Relaxed crystal structures

Y4ZrN5 (Immm), relaxed in r2SCAN:
{"group": "Immm", "cell": {"a": 3.398, "b": 4.821, "c": 17.098}, "sites": [["Y", "4i", 0, 0, 0.1996], ["Y", "4i", 0, 0, 0.4008], ["Zr", "2a", 0, 0, 0], ["N", "2d", 0.5, 0, 0.5], ["N", "4j", 0.5, 0, 0.0916], ["N", "4j", 0.5, 0, 0.2993]]}

Y4HfN5 (Immm), relaxed in r2SCAN:
{"group": "Immm", "cell": {"a": 3.384, "b": 4.807, "c": 17.081}, "sites": [["Y", "4i", 0, 0, 0.1997], ["Y", "4i", 0, 0, 0.4007], ["Hf", "2a", 0, 0, 0], ["N", "2d", 0.5, 0, 0.5], ["N", "4j", 0.5, 0, 0.0895], ["N", "4j", 0.5, 0, 0.2993]]}

Sc4TiN5 (Immm), relaxed in r2SCAN:
{"group": "Immm", "cell": {"a": 3.129, "b": 4.439, "c": 15.711}, "sites": [["Sc", "4i", 0, 0, 0.1992], ["Sc", "4i", 0, 0, 0.4008], ["Ti", "2a", 0, 0, 0], ["N", "2d", 0.5, 0, 0.5], ["N", "4j", 0.5, 0, 0.0941], ["N", "4j", 0.5, 0, 0.3]]}

Y4TiN5 (Immm), relaxed in r2SCAN:
{"group": "Immm", "cell": {"a": 3.345, "b": 4.787, "c": 16.876}, "sites": [["Y", "4i", 0, 0, 0.1974], ["Y", "4i", 0, 0, 0.403], ["Ti", "2a", 0, 0, 0], ["N", "2d", 0.5, 0, 0.5], ["N", "4j", 0.5, 0, 0.0877], ["N", "4j", 0.5, 0, 0.2992]]}

Sc4TiN5 (Immm), relaxed in PBEsol:
{"group": "Immm", "cell": {"a": 3.107, "b": 4.406, "c": 15.602}, "sites": [["Sc", "4i", 0, 0, 0.1992], ["Sc", "4i", 0, 0, 0.4007], ["Ti", "2a", 0, 0, 0], ["N", "2d", 0.5, 0, 0.5], ["N", "4j", 0.5, 0, 0.0941], ["N", "4j", 0.5, 0, 0.3]]}

Sc4HfN5 (Immm), relaxed in PBEsol:
{"group": "Immm", "cell": {"a": 3.162, "b": 4.462, "c": 15.819}, "sites": [["Sc", "4i", 0, 0, 0.2012], ["Sc", "4i", 0, 0, 0.3979], ["Hf", "2a", 0, 0, 0], ["N", "2d", 0.5, 0, 0.5], ["N", "4j", 0.5, 0, 0.098], ["N", "4j", 0.5, 0, 0.2999]]}
